Relaxed structures from a DFT study of these cases:
- the reaction Al(Me2amd)2* + F* + H(Me2amd)(g) → Al(Me2amd)3* + HF(g) (Me2amd = N,N'-dimethylacetamidinate) at the added Al atom (originally bonded to 5 F) on α-AlF3(01-12) with one added AlF3 unit
- the reaction Al(Me2amd)3* → Al(Me2amd)3(g) (Me2amd = N,N'-dimethylacetamidinate) at the added Al atom (originally bonded to 5 F) on α-AlF3(01-12) with one added AlF3 unit
- the reaction Al* + 3 F* → AlF3(g) at the added Al atom (originally bonded to 5 F) on α-AlF3(01-12) with one added AlF3 unit
- the reaction Al* + 3 F* + 3 H(Me2amd)(g) → Al(Me2amd)3(g) + 3 HF(g) (Me2amd = N,N'-dimethylacetamidinate) at the added Al atom (originally bonded to 5 F) on α-AlF3(01-12) with one added AlF3 unit
- the etch reaction AlF3(s) + 3 H(Me2amd)(g) → Al(Me2amd)3(g) + 3 HF(g) (Me2amd = N,N'-dimethylacetamidinate) of bulk AlF3 (R-3c)
- the added Al atom (originally bonded to 5 F) carrying 2 Me2amd (the surface has 2 F fewer; Me2amd = N,N'-dimethylacetamidinate) on α-AlF3(01-12) with one added AlF3 unit
- the added Al atom (originally bonded to 5 F) carrying 3 Me2amd (the surface has 3 F fewer; Me2amd = N,N'-dimethylacetamidinate) on α-AlF3(01-12) with one added AlF3 unit

They can include metastable forms and reference structures, such as a clean host or a free molecule. Learned potentials proposed many of the starting structures, and made any amorphous part.

A slab (Al49C12F144H27N6), relaxed in r2SCAN+rVV10 with the first 56 atoms held:
238
Lattice="13.872 0 0 0.5614 13.8607 0 0 0 32.5" pbc="T T F"
F 6.68 0.451 6
F 13.616 0.451 6.001
F 3.353 3.916 6
F 10.285 3.914 6.001
F 6.958 7.379 6.001
F 13.898 7.383 6
F 3.633 10.847 6
F 10.57 10.849 6.001
F 1.965 0.369 7.363
F 8.901 0.369 7.363
F 3.991 1.794 7.396
F 10.927 1.794 7.397
F 5.574 3.834 7.363
F 12.509 3.834 7.362
F 0.663 5.26 7.395
F 7.6 5.259 7.396
F 2.246 7.3 7.363
F 9.181 7.299 7.362
F 4.272 8.725 7.396
F 11.207 8.725 7.395
F 5.854 10.765 7.363
F 12.791 10.765 7.363
F 0.944 12.19 7.396
F 7.88 12.19 7.396
Al 0.153 0.141 7.579
Al 7.089 0.141 7.579
Al 3.762 3.606 7.579
Al 10.697 3.606 7.58
Al 0.434 7.072 7.579
Al 7.37 7.071 7.579
Al 4.042 10.536 7.579
Al 10.978 10.537 7.579
Al 3.605 0.18 7.966
Al 10.541 0.18 7.967
Al 0.277 3.646 7.966
Al 7.214 3.645 7.967
Al 3.886 7.111 7.966
Al 10.822 7.111 7.965
Al 0.559 10.576 7.966
Al 7.494 10.576 7.966
F 6.93 1.913 8.076
F 13.866 1.913 8.076
F 2.002 3.298 8.083
F 8.938 3.297 8.086
F 3.603 5.378 8.076
F 10.539 5.378 8.075
F 5.611 6.763 8.085
F 12.546 6.763 8.082
F 7.211 8.843 8.075
F 14.147 8.843 8.077
F 2.283 10.227 8.084
F 9.219 10.228 8.083
F 3.883 12.308 8.076
F 10.819 12.308 8.077
F 5.891 13.693 8.084
F 12.827 13.693 8.084
F 11.081 3.338 9.41
F 0.813 6.81 9.418
F 7.754 6.807 9.417
F 4.423 10.258 9.417
F 11.359 10.265 9.418
F 8.035 13.722 9.408
F 4.115 3.368 9.488
F 1.062 13.765 9.486
F 3.281 0.609 9.605
F 10.249 0.62 9.612
F 6.889 4.078 9.607
F 13.862 4.058 9.617
F 3.571 7.509 9.622
F 10.5 7.546 9.61
F 7.174 11.008 9.612
F 14.116 10.989 9.618
F 5.455 0.584 10.844
F 9.058 4.068 10.837
F 7.613 2.013 10.85
F 11.204 5.495 10.859
F 5.735 7.528 10.86
F 12.665 7.542 10.869
F 0.949 8.949 10.89
F 7.884 8.955 10.869
F 2.41 10.986 10.885
F 9.347 10.999 10.868
F 4.572 12.395 10.853
F 11.493 12.414 10.864
F 12.406 0.615 10.972
F 0.668 2.006 10.98
F 2.147 4.072 10.956
F 4.275 5.471 10.988
Al 7.206 0.282 11.111
Al 10.81 3.75 11.114
Al 0.548 7.21 11.128
Al 7.483 7.21 11.127
Al 4.162 10.667 11.126
Al 11.101 10.676 11.127
Al 0.281 0.269 11.286
Al 3.74 0.267 11.313
Al 10.683 0.289 11.336
Al 0.419 3.749 11.344
Al 3.886 3.73 11.287
Al 7.35 3.745 11.328
Al 10.954 7.217 11.342
Al 7.633 10.682 11.338
Al 4.022 7.205 11.358
Al 0.694 10.675 11.357
F 3.498 2.003 11.646
F 10.415 2.055 11.609
F 5.627 3.389 11.621
F 12.522 3.438 11.587
F 7.104 5.512 11.602
F 14.019 5.523 11.591
F 2.262 6.901 11.624
F 9.2 6.899 11.612
F 3.777 8.976 11.606
F 10.702 8.98 11.611
F 12.81 10.34 11.619
F 5.882 10.352 11.616
F 7.385 12.444 11.613
F 14.302 12.408 11.635
F 2.581 13.763 11.613
F 9.481 13.817 11.581
F 6.862 0.753 12.843
F 10.463 4.238 12.829
F 7.174 7.712 12.855
F 14.096 7.677 12.862
F 3.852 11.135 12.871
F 10.789 11.139 12.865
F 7.749 3.448 13.042
F 0.823 3.548 13.037
F 4.705 13.801 13.036
F 11.61 13.855 13.039
F 0.092 0.577 13.056
F 3.692 4.083 13.062
F 11.33 6.942 13.07
F 4.441 6.996 13.071
F 1.076 10.414 13.097
F 8.038 10.43 13.065
F 9.05 0.676 14.221
F 12.642 4.212 14.201
F 7.877 5.624 14.24
F 4.254 2.064 14.442
F 11.237 2.174 14.429
F 2.4 7.619 14.395
F 4.587 9.079 14.433
F 11.47 9.076 14.401
F 6.02 11.049 14.399
Al 7.334 0.448 14.468
Al 10.941 3.912 14.452
F 0.951 5.643 14.469
Al 7.585 7.341 14.49
Al 0.659 7.361 14.496
F 9.33 7.562 14.47
Al 4.272 10.798 14.505
Al 11.187 10.814 14.51
F 12.929 11.034 14.497
F 8.179 12.562 14.47
F 2.149 0.616 14.569
F 5.786 4.06 14.556
F 1.224 12.496 14.616
Al 3.895 0.358 14.79
Al 10.765 0.411 14.823
Al 0.493 3.883 14.807
F 0.127 2.144 14.946
Al 4.029 3.816 14.936
Al 7.548 3.906 14.854
Al 4.166 7.329 14.889
Al 11.104 7.329 14.912
Al 0.837 10.775 14.937
Al 7.774 10.787 14.89
Al 0.392 0.39 14.966
F 9.328 3.549 15.012
F 5.704 0.093 15.052
F 12.489 0.056 15.053
F 7.269 2.069 15.148
F 2.236 3.574 15.099
F 10.8 5.529 15.144
F 3.822 5.593 15.069
F 5.981 7.01 15.114
F 12.901 7.033 15.084
F 0.518 8.982 15.125
F 7.451 8.994 15.097
F 2.66 10.466 15.124
F 9.564 10.468 15.104
F 4.175 12.439 15.136
F 10.998 12.457 15.093
F 10.268 0.783 16.387
F 13.825 4.224 16.375
F 7.524 4.506 16.426
F 3.749 0.668 16.502
F 3.87 7.754 16.485
F 10.853 7.758 16.506
F 7.464 11.153 16.495
F 0.546 11.003 16.577
H 5.631 1.764 16.815
N 4.243 3.417 16.836
H 12.988 2.102 16.93
N 0.378 0.416 16.962
H 2.864 5.473 17.111
H 6.265 3.331 17.309
H 6.896 13.295 17.34
H 12.143 0.628 17.402
C 5.4 2.677 17.353
C 13.082 1.17 17.477
C 3.161 3.426 17.635
H 1.381 4.691 17.725
C 2.462 4.74 17.801
C 1.321 13.299 17.798
N 2.612 12.97 17.862
H 2.408 10.873 17.983
Al 3.287 0.526 18.245
H 4.046 11.501 18.226
H 13.212 12.617 18.3
N 2.787 2.379 18.374
H 5.234 2.411 18.397
C 2.99 11.675 18.438
C 6.894 13.474 18.411
H 13.238 1.435 18.523
H 7.006 0.452 18.628
C 14.203 12.678 18.743
H 2.715 5.094 18.807
N 5.539 13.734 18.839
H 0.879 3.141 18.921
H 7.303 12.568 18.862
H 0.643 11.682 19.035
C 1.727 2.616 19.359
H 2.864 11.635 19.525
H 14.131 13.294 19.646
H 1.368 1.661 19.737
C 5.15 13.658 20.112
N 3.33 0.181 20.238
H 2.095 3.189 20.216
H 7.061 13.417 21.041
C 6.017 13.177 21.228
H 1.536 0.084 21.278
H 5.939 12.09 21.313
C 2.607 0.043 21.477
H 3.365 12.948 21.975
H 2.834 0.847 22.189
H 5.71 13.612 22.177

A slab (Al49C12F144H27N6), relaxed in r2SCAN+rVV10 with the first 56 atoms held:
238
Lattice="13.872 0 0 0.5614 13.8607 0 0 0 32.5" pbc="T T F"
F 6.68 0.451 6
F 13.616 0.451 6.001
F 3.353 3.916 6
F 10.285 3.914 6.001
F 6.958 7.379 6.001
F 13.898 7.383 6
F 3.633 10.847 6
F 10.57 10.849 6.001
F 1.965 0.369 7.363
F 8.901 0.369 7.363
F 3.991 1.794 7.396
F 10.927 1.794 7.397
F 5.574 3.834 7.363
F 12.509 3.834 7.362
F 0.663 5.26 7.395
F 7.6 5.259 7.396
F 2.246 7.3 7.363
F 9.181 7.299 7.362
F 4.272 8.725 7.396
F 11.207 8.725 7.395
F 5.854 10.765 7.363
F 12.791 10.765 7.363
F 0.944 12.19 7.396
F 7.88 12.19 7.396
Al 0.153 0.141 7.579
Al 7.089 0.141 7.579
Al 3.762 3.606 7.579
Al 10.697 3.606 7.58
Al 0.434 7.072 7.579
Al 7.37 7.071 7.579
Al 4.042 10.536 7.579
Al 10.978 10.537 7.579
Al 3.605 0.18 7.966
Al 10.541 0.18 7.967
Al 0.277 3.646 7.966
Al 7.214 3.645 7.967
Al 3.886 7.111 7.966
Al 10.822 7.111 7.965
Al 0.559 10.576 7.966
Al 7.494 10.576 7.966
F 6.93 1.913 8.076
F 13.866 1.913 8.076
F 2.002 3.298 8.083
F 8.938 3.297 8.086
F 3.603 5.378 8.076
F 10.539 5.378 8.075
F 5.611 6.763 8.085
F 12.546 6.763 8.082
F 7.211 8.843 8.075
F 14.147 8.843 8.077
F 2.283 10.227 8.084
F 9.219 10.228 8.083
F 3.883 12.308 8.076
F 10.819 12.308 8.077
F 5.891 13.693 8.084
F 12.827 13.693 8.084
F 11.083 3.344 9.419
F 0.808 6.819 9.415
F 7.75 6.805 9.42
F 4.419 10.26 9.417
F 11.355 10.268 9.42
F 8.039 13.719 9.403
F 4.112 3.366 9.476
F 1.074 13.765 9.457
F 3.303 0.586 9.618
F 10.248 0.625 9.61
F 13.868 4.031 9.628
F 6.907 4.081 9.612
F 3.565 7.508 9.618
F 10.494 7.551 9.607
F 7.17 11 9.613
F 14.112 10.977 9.619
F 7.628 2.016 10.839
F 5.462 0.575 10.86
F 12.411 0.615 10.944
F 9.074 4.08 10.868
F 11.208 5.502 10.864
F 5.729 7.521 10.854
F 12.658 7.565 10.873
F 0.939 8.943 10.913
F 7.873 8.946 10.88
F 2.4 10.981 10.885
F 9.339 10.997 10.87
F 4.578 12.387 10.875
F 11.495 12.418 10.859
F 0.675 2.018 11.023
F 2.137 4.068 10.983
F 4.269 5.462 10.982
Al 7.213 0.28 11.102
Al 10.82 3.756 11.129
Al 0.539 7.211 11.129
Al 7.473 7.202 11.132
Al 4.155 10.665 11.128
Al 11.093 10.684 11.129
Al 0.292 0.261 11.217
Al 10.686 0.294 11.332
Al 3.889 3.714 11.26
Al 7.361 3.741 11.343
Al 4.014 7.201 11.349
Al 10.944 7.229 11.333
Al 7.624 10.675 11.339
Al 3.752 0.253 11.366
Al 0.415 3.765 11.385
Al 0.686 10.669 11.363
F 3.496 1.998 11.629
F 10.422 2.059 11.611
F 5.633 3.381 11.611
F 12.525 3.437 11.615
F 7.103 5.508 11.616
F 13.988 5.535 11.552
F 2.253 6.889 11.612
F 9.193 6.899 11.608
F 3.766 8.973 11.595
F 10.688 8.991 11.61
F 5.874 10.345 11.62
F 12.798 10.346 11.623
F 7.392 12.437 11.612
F 14.298 12.408 11.611
F 2.573 13.752 11.588
F 9.49 13.815 11.578
F 6.906 0.766 12.814
F 10.539 4.252 12.866
F 14.085 7.605 12.892
F 7.15 7.675 12.874
F 3.831 11.128 12.871
F 10.781 11.166 12.869
F 0.093 0.568 12.979
F 3.661 4.042 13.025
F 11.609 13.855 13.037
F 7.8 3.483 13.053
F 0.72 3.723 13.125
F 4.437 7.012 13.055
F 11.312 6.964 13.057
F 1.047 10.38 13.101
F 8.023 10.39 13.063
F 4.659 13.822 13.088
F 9.064 0.667 14.31
F 11.215 2.185 14.343
F 2.354 7.621 14.326
Al 7.339 0.408 14.433
F 5.784 4.123 14.361
F 9.286 7.625 14.408
F 4.559 9.079 14.436
F 11.443 9.106 14.391
F 6.004 11.043 14.402
F 8.227 12.528 14.366
Al 10.894 3.913 14.516
F 7.874 5.634 14.463
Al 0.631 7.362 14.545
Al 7.541 7.358 14.523
Al 4.253 10.799 14.501
Al 11.174 10.846 14.516
F 12.921 11.038 14.505
F 1.244 12.481 14.482
F 2.199 0.625 14.634
F 4.304 2.039 14.55
Al 0.401 0.368 14.746
F 12.628 4.2 14.654
Al 10.805 0.436 14.83
F 0.093 2.101 14.817
Al 4.045 3.839 14.83
Al 7.471 3.86 14.893
F 0.891 5.65 14.854
Al 4.111 7.328 14.871
Al 11.038 7.369 14.874
Al 0.832 10.788 14.943
Al 7.769 10.803 14.871
F 6.29 13.83 14.947
F 12.528 0.039 15.024
Al 3.934 0.364 15.016
Al 0.529 3.797 15.004
F 3.737 5.61 14.973
F 7.19 2.03 15.073
F 2.266 3.493 15.071
F 9.292 3.546 15.088
F 10.7 5.577 15.099
F 5.927 7.038 15.13
F 12.832 7.084 15.064
F 7.425 9.014 15.142
F 2.639 10.453 15.121
F 9.557 10.483 15.112
F 11.008 12.484 15.129
F 0.508 8.988 15.187
F 4.134 12.411 15.181
F 10.448 0.902 16.402
F 0.592 0.417 16.508
F 4.359 3.723 16.486
F 7.29 4.19 16.518
F 3.762 7.746 16.461
F 10.789 7.759 16.483
F 7.486 11.26 16.462
F 0.562 11.143 16.562
H 5.619 1.996 16.811
N 0.238 3.806 16.895
H 12.959 5.654 16.926
N 4.152 0.496 16.951
H 6.296 0.394 17.213
H 12.063 4.157 17.212
C 5.45 1.077 17.356
C 13.016 4.666 17.389
H 12.674 13.426 17.528
C 1.286 3.741 17.763
H 6.192 12.305 17.809
C 4.314 13.364 17.784
H 2.855 5.138 17.977
H 1.252 5.877 17.995
N 3.032 13.203 18.033
N 1.857 2.599 18.082
Al 1.198 0.781 18.163
H 2.914 11.089 18.188
C 1.827 5.022 18.336
H 5.435 1.345 18.414
H 3.84 3.252 18.428
H 13.079 4.803 18.469
C 5.339 12.497 18.457
C 12.686 13.616 18.597
H 1.484 11.958 18.674
C 2.571 11.983 18.709
H 11.291 0.429 18.809
H 4.92 11.549 18.778
N 13.406 0.326 18.948
C 3.054 2.697 18.936
H 3.422 1.697 19.141
H 12.513 12.663 19.108
H 1.866 5.028 19.427
H 5.71 13.005 19.353
H 2.899 11.945 19.752
H 2.814 3.162 19.894
C 13.868 0.36 20.198
N 1.259 0.745 20.217
H 12.006 0.136 21.222
H 3.086 0.856 21.193
C 2.024 0.801 21.435
C 13.628 13.825 21.392
H 13.764 12.757 21.59
H 1.787 1.682 22.046
H 2.441 13.775 22.062
H 13.388 0.509 22.278

A slab (Al49C12F144H27N6), relaxed in r2SCAN+rVV10 with the first 56 atoms held:
238
Lattice="13.872 0 0 0.5614 13.8607 0 0 0 32.5" pbc="T T F"
F 6.68 0.451 6
F 13.616 0.451 6.001
F 3.353 3.916 6
F 10.285 3.914 6.001
F 6.958 7.379 6.001
F 13.898 7.383 6
F 3.633 10.847 6
F 10.57 10.849 6.001
F 1.965 0.369 7.363
F 8.901 0.369 7.363
F 3.991 1.794 7.396
F 10.927 1.794 7.397
F 5.574 3.834 7.363
F 12.509 3.834 7.362
F 0.663 5.26 7.395
F 7.6 5.259 7.396
F 2.246 7.3 7.363
F 9.181 7.299 7.362
F 4.272 8.725 7.396
F 11.207 8.725 7.395
F 5.854 10.765 7.363
F 12.791 10.765 7.363
F 0.944 12.19 7.396
F 7.88 12.19 7.396
Al 0.153 0.141 7.579
Al 7.089 0.141 7.579
Al 3.762 3.606 7.579
Al 10.697 3.606 7.58
Al 0.434 7.072 7.579
Al 7.37 7.071 7.579
Al 4.042 10.536 7.579
Al 10.978 10.537 7.579
Al 3.605 0.18 7.966
Al 10.541 0.18 7.967
Al 0.277 3.646 7.966
Al 7.214 3.645 7.967
Al 3.886 7.111 7.966
Al 10.822 7.111 7.965
Al 0.559 10.576 7.966
Al 7.494 10.576 7.966
F 6.93 1.913 8.076
F 13.866 1.913 8.076
F 2.002 3.298 8.083
F 8.938 3.297 8.086
F 3.603 5.378 8.076
F 10.539 5.378 8.075
F 5.611 6.763 8.085
F 12.546 6.763 8.082
F 7.211 8.843 8.075
F 14.147 8.843 8.077
F 2.283 10.227 8.084
F 9.219 10.228 8.083
F 3.883 12.308 8.076
F 10.819 12.308 8.077
F 5.891 13.693 8.084
F 12.827 13.693 8.084
F 11.081 3.338 9.41
F 0.814 6.81 9.417
F 7.754 6.807 9.417
F 4.423 10.257 9.416
F 11.359 10.265 9.418
F 8.035 13.722 9.408
F 4.115 3.368 9.487
F 1.062 13.765 9.486
F 3.281 0.61 9.605
F 10.248 0.619 9.612
F 6.888 4.078 9.607
F 13.861 4.059 9.616
F 3.57 7.51 9.622
F 10.5 7.545 9.61
F 7.174 11.007 9.612
F 14.116 10.989 9.618
F 5.455 0.584 10.844
F 9.058 4.067 10.837
F 7.612 2.012 10.851
F 11.204 5.494 10.86
F 5.735 7.528 10.86
F 12.665 7.542 10.868
F 0.949 8.95 10.889
F 7.884 8.955 10.87
F 2.41 10.986 10.884
F 9.347 10.998 10.869
F 4.572 12.396 10.852
F 11.494 12.414 10.866
F 12.405 0.615 10.972
F 0.668 2.006 10.979
F 2.146 4.073 10.954
F 4.274 5.471 10.987
Al 7.206 0.282 11.112
Al 10.81 3.749 11.115
Al 0.548 7.21 11.127
Al 7.483 7.21 11.127
Al 4.163 10.667 11.125
Al 11.102 10.676 11.127
Al 0.281 0.27 11.286
Al 3.74 0.268 11.312
Al 10.683 0.289 11.337
Al 0.419 3.75 11.343
Al 3.885 3.73 11.287
Al 7.349 3.744 11.329
Al 10.954 7.217 11.342
Al 7.633 10.682 11.339
Al 4.022 7.204 11.358
Al 0.694 10.676 11.357
F 3.498 2.003 11.645
F 10.415 2.055 11.61
F 5.626 3.39 11.621
F 12.522 3.438 11.587
F 7.104 5.512 11.602
F 14.019 5.524 11.59
F 2.262 6.902 11.625
F 9.2 6.898 11.613
F 3.777 8.976 11.606
F 10.703 8.979 11.612
F 12.81 10.34 11.619
F 5.882 10.353 11.616
F 7.385 12.444 11.613
F 14.302 12.409 11.634
F 2.581 13.764 11.613
F 9.481 13.817 11.583
F 6.863 0.753 12.844
F 10.461 4.236 12.83
F 7.173 7.711 12.855
F 14.095 7.679 12.862
F 3.855 11.135 12.871
F 10.79 11.139 12.864
F 7.748 3.446 13.042
F 0.824 3.547 13.035
F 4.707 13.801 13.033
F 11.609 13.858 13.041
F 0.089 0.579 13.055
F 3.69 4.084 13.061
F 11.332 6.94 13.07
F 4.44 6.995 13.071
F 1.079 10.417 13.097
F 8.035 10.431 13.066
F 9.05 0.674 14.233
F 12.64 4.211 14.199
F 7.878 5.622 14.238
F 4.254 2.064 14.44
F 11.233 2.173 14.438
F 2.4 7.62 14.399
F 4.587 9.078 14.428
F 11.475 9.074 14.401
F 6.021 11.046 14.411
Al 7.332 0.447 14.471
Al 10.939 3.911 14.454
F 0.95 5.644 14.458
Al 7.586 7.339 14.489
Al 0.659 7.362 14.494
F 9.331 7.561 14.465
Al 4.273 10.797 14.504
Al 11.19 10.812 14.507
F 12.932 11.036 14.492
F 8.177 12.561 14.475
F 2.149 0.62 14.557
F 5.784 4.06 14.554
F 1.226 12.499 14.617
Al 3.893 0.359 14.787
Al 10.767 0.407 14.827
Al 0.492 3.886 14.802
F 0.124 2.148 14.946
Al 4.027 3.815 14.935
Al 7.545 3.907 14.854
Al 4.168 7.329 14.889
Al 11.105 7.329 14.911
Al 0.839 10.777 14.935
Al 7.778 10.785 14.894
Al 0.394 0.394 14.967
F 9.325 3.551 15.016
F 5.701 0.093 15.052
F 12.492 0.057 15.056
F 7.266 2.07 15.15
F 2.234 3.575 15.099
F 10.8 5.528 15.146
F 3.822 5.593 15.072
F 5.982 7.009 15.111
F 12.902 7.033 15.087
F 0.518 8.984 15.123
F 7.453 8.991 15.098
F 2.662 10.466 15.124
F 9.568 10.465 15.098
F 4.172 12.44 15.131
F 11 12.455 15.092
F 10.278 0.77 16.397
F 13.829 4.238 16.37
F 7.515 4.51 16.425
F 3.737 0.666 16.498
F 3.877 7.758 16.486
F 10.848 7.762 16.504
F 7.48 11.145 16.502
F 0.546 11.006 16.574
H 5.626 1.755 16.815
N 4.239 3.411 16.836
N 0.395 0.429 16.96
H 13.106 2.186 16.998
H 2.85 5.461 17.107
H 12.156 0.737 17.341
C 5.399 2.672 17.349
H 6.265 3.325 17.296
H 6.911 13.286 17.32
C 13.121 1.215 17.485
C 3.163 3.419 17.641
H 1.378 4.677 17.743
C 2.459 4.731 17.807
C 1.321 13.31 17.801
N 2.607 12.969 17.882
H 2.415 10.872 17.998
Al 3.294 0.519 18.245
H 4.03 11.514 18.341
H 13.184 12.731 18.324
N 2.798 2.372 18.385
H 5.238 2.412 18.395
C 6.912 13.498 18.386
C 2.961 11.679 18.486
H 7.003 0.5 18.573
H 13.25 1.402 18.551
C 14.189 12.693 18.735
H 2.723 5.093 18.808
N 5.554 13.732 18.82
H 0.57 11.659 18.94
H 7.351 12.618 18.861
H 0.906 3.15 18.968
C 1.753 2.606 19.385
H 2.764 11.64 19.562
H 1.385 1.649 19.75
H 14.19 13.237 19.686
C 5.18 13.648 20.097
N 3.361 0.166 20.241
H 2.138 3.159 20.249
H 6.162 12.078 21.146
H 7.073 13.579 21.08
C 6.071 13.167 21.193
H 1.584 0.171 21.313
C 2.647 -0.001 21.482
H 3.309 12.85 21.895
H 5.679 13.436 22.171
H 2.968 0.711 22.253

A slab (Al49C12F144H27N6), relaxed in r2SCAN+rVV10 with the first 56 atoms held:
238
Lattice="13.872 0 0 0.5614 13.8607 0 0 0 32.5" pbc="T T F"
F 6.68 0.451 6
F 13.616 0.451 6.001
F 3.353 3.916 6
F 10.285 3.914 6.001
F 6.958 7.379 6.001
F 13.898 7.383 6
F 3.633 10.847 6
F 10.57 10.849 6.001
F 1.965 0.369 7.363
F 8.901 0.369 7.363
F 3.991 1.794 7.396
F 10.927 1.794 7.397
F 5.574 3.834 7.363
F 12.509 3.834 7.362
F 0.663 5.26 7.395
F 7.6 5.259 7.396
F 2.246 7.3 7.363
F 9.181 7.299 7.362
F 4.272 8.725 7.396
F 11.207 8.725 7.395
F 5.854 10.765 7.363
F 12.791 10.765 7.363
F 0.944 12.19 7.396
F 7.88 12.19 7.396
Al 0.153 0.141 7.579
Al 7.089 0.141 7.579
Al 3.762 3.606 7.579
Al 10.697 3.606 7.58
Al 0.434 7.072 7.579
Al 7.37 7.071 7.579
Al 4.042 10.536 7.579
Al 10.978 10.537 7.579
Al 3.605 0.18 7.966
Al 10.541 0.18 7.967
Al 0.277 3.646 7.966
Al 7.214 3.645 7.967
Al 3.886 7.111 7.966
Al 10.822 7.111 7.965
Al 0.559 10.576 7.966
Al 7.494 10.576 7.966
F 6.93 1.913 8.076
F 13.866 1.913 8.076
F 2.002 3.298 8.083
F 8.938 3.297 8.086
F 3.603 5.378 8.076
F 10.539 5.378 8.075
F 5.611 6.763 8.085
F 12.546 6.763 8.082
F 7.211 8.843 8.075
F 14.147 8.843 8.077
F 2.283 10.227 8.084
F 9.219 10.228 8.083
F 3.883 12.308 8.076
F 10.819 12.308 8.077
F 5.891 13.693 8.084
F 12.827 13.693 8.084
F 11.082 3.346 9.421
F 0.809 6.822 9.413
F 7.751 6.807 9.421
F 4.425 10.256 9.41
F 11.353 10.274 9.425
F 8.039 13.725 9.415
F 4.118 3.361 9.466
F 1.075 13.767 9.456
F 3.299 0.591 9.615
F 10.245 0.611 9.618
F 13.851 4.033 9.621
F 6.907 4.076 9.613
F 3.563 7.511 9.616
F 10.496 7.549 9.609
F 7.174 11.003 9.613
F 14.106 10.97 9.617
F 5.465 0.584 10.858
F 12.402 0.61 10.944
F 7.623 2.013 10.862
F 2.136 4.068 10.937
F 9.069 4.077 10.863
F 11.206 5.503 10.875
F 5.729 7.521 10.855
F 12.657 7.57 10.871
F 0.944 8.943 10.917
F 7.875 8.951 10.882
F 2.402 10.978 10.869
F 9.339 11.001 10.883
F 4.574 12.389 10.863
F 11.494 12.421 10.886
F 0.667 2.014 11.023
F 4.268 5.464 10.963
Al 7.211 0.282 11.122
Al 10.817 3.756 11.133
Al 0.538 7.212 11.128
Al 7.475 7.206 11.134
Al 4.156 10.663 11.115
Al 11.095 10.684 11.136
Al 0.286 0.258 11.215
Al 3.884 3.719 11.244
Al 7.357 3.743 11.348
Al 4.013 7.198 11.346
Al 10.946 7.23 11.338
Al 7.623 10.68 11.342
Al 3.753 0.259 11.353
Al 10.683 0.296 11.355
Al 0.415 3.768 11.362
Al 0.689 10.668 11.358
F 13.984 5.538 11.539
F 3.493 2.003 11.624
F 10.422 2.06 11.615
F 5.625 3.387 11.607
F 12.525 3.442 11.619
F 7.104 5.51 11.618
F 2.251 6.887 11.612
F 9.194 6.903 11.613
F 3.767 8.97 11.589
F 10.688 8.992 11.615
F 5.873 10.348 11.617
F 12.803 10.342 11.627
F 7.386 12.441 11.616
F 14.3 12.402 11.59
F 2.575 13.76 11.598
F 9.486 13.821 11.607
F 6.891 0.755 12.857
F 10.508 4.238 12.865
F 14.08 7.611 12.888
F 7.152 7.692 12.871
F 3.833 11.117 12.853
F 10.786 11.162 12.876
F 0.036 0.523 12.968
F 3.642 4.065 13.004
F 11.03 0.026 13.082
F 7.793 3.465 13.055
F 0.781 3.738 13.077
F 4.429 6.993 13.051
F 11.32 6.975 13.066
F 1.069 10.414 13.099
F 7.996 10.408 13.075
F 4.723 13.827 13.061
F 5.779 4.145 14.309
F 2.357 7.632 14.339
F 2.173 0.675 14.422
F 9.036 0.661 14.432
F 11.198 2.19 14.422
F 7.881 5.645 14.411
F 9.296 7.639 14.418
F 4.556 9.073 14.396
F 11.471 9.11 14.418
F 8.157 12.547 14.397
Al 7.297 0.431 14.493
F 4.28 2.041 14.507
Al 10.887 3.925 14.516
F 12.625 4.249 14.489
Al 0.629 7.367 14.539
Al 7.55 7.363 14.517
Al 4.24 10.787 14.484
Al 11.191 10.849 14.52
F 5.987 11.049 14.487
F 12.934 11.064 14.474
F 1.254 12.512 14.554
Al 0.405 0.419 14.738
F 13.903 2.14 14.701
Al 4.042 3.845 14.797
F 0.91 5.657 14.79
Al 3.862 0.379 14.937
Al 10.813 0.431 14.899
Al 0.516 3.82 14.926
Al 7.453 3.884 14.887
Al 4.118 7.328 14.867
Al 11.049 7.371 14.886
Al 0.831 10.801 14.939
Al 7.777 10.801 14.891
F 3.738 5.612 14.999
F 4.062 12.445 15.042
F 5.678 0.023 15.085
F 12.556 0.066 15.105
F 7.141 2.058 15.13
F 2.256 3.506 15.06
F 9.274 3.562 15.086
F 10.691 5.585 15.099
F 5.933 7.04 15.118
F 12.843 7.067 15.095
F 7.427 9.015 15.146
F 2.641 10.449 15.135
F 9.565 10.487 15.087
F 11.024 12.48 15.147
F 0.496 8.999 15.155
F 4.44 3.655 16.42
F 0.816 0.659 16.455
F 10.505 0.854 16.494
F 7.278 4.29 16.494
F 3.79 7.779 16.455
F 10.796 7.751 16.497
F 7.563 11.238 16.498
F 0.538 11.102 16.563
N 14 3.811 16.783
N 3.656 0.471 16.947
H 11.931 3.466 16.869
H 12.341 5.209 16.916
H 5.726 12.058 17.001
H 5.183 1.932 17.156
C 12.658 4.21 17.23
H 5.756 0.262 17.41
H 4.356 10.995 17.423
C 4.931 0.959 17.57
C 4.863 11.939 17.647
C 3.902 13.08 17.572
C 1.108 4.055 17.697
H 12.316 0.96 17.923
N 2.04 3.168 17.938
Al 1.768 1.175 17.959
H 2.007 5.95 18.036
H 0.242 5.977 18.138
N 2.758 13.104 18.137
H 12.578 4.16 18.317
H 3.598 4.543 18.372
C 1.128 5.396 18.383
H 1.192 11.803 18.507
H 4.801 1.059 18.649
H 5.242 11.836 18.668
H 3.921 2.891 18.826
C 3.146 3.643 18.784
H 2.78 11.117 18.884
C 2.181 12.027 18.904
C 12.617 1.013 18.966
N 0.175 1.181 19.044
H 12.069 1.848 19.421
H 12.277 0.09 19.451
H 1.218 5.32 19.468
H 2.798 3.834 19.802
H 2.083 12.365 19.938
N 2.162 1.234 19.961
C 0.854 1.182 20.184
H 4.115 1.018 20.632
C 3.119 1.196 21.036
C 0.217 1.096 21.533
H 13.12 1.594 21.53
H 3.169 2.14 21.595
H 0.042 0.05 21.8
H 2.915 0.395 21.757
H 0.847 1.538 22.303
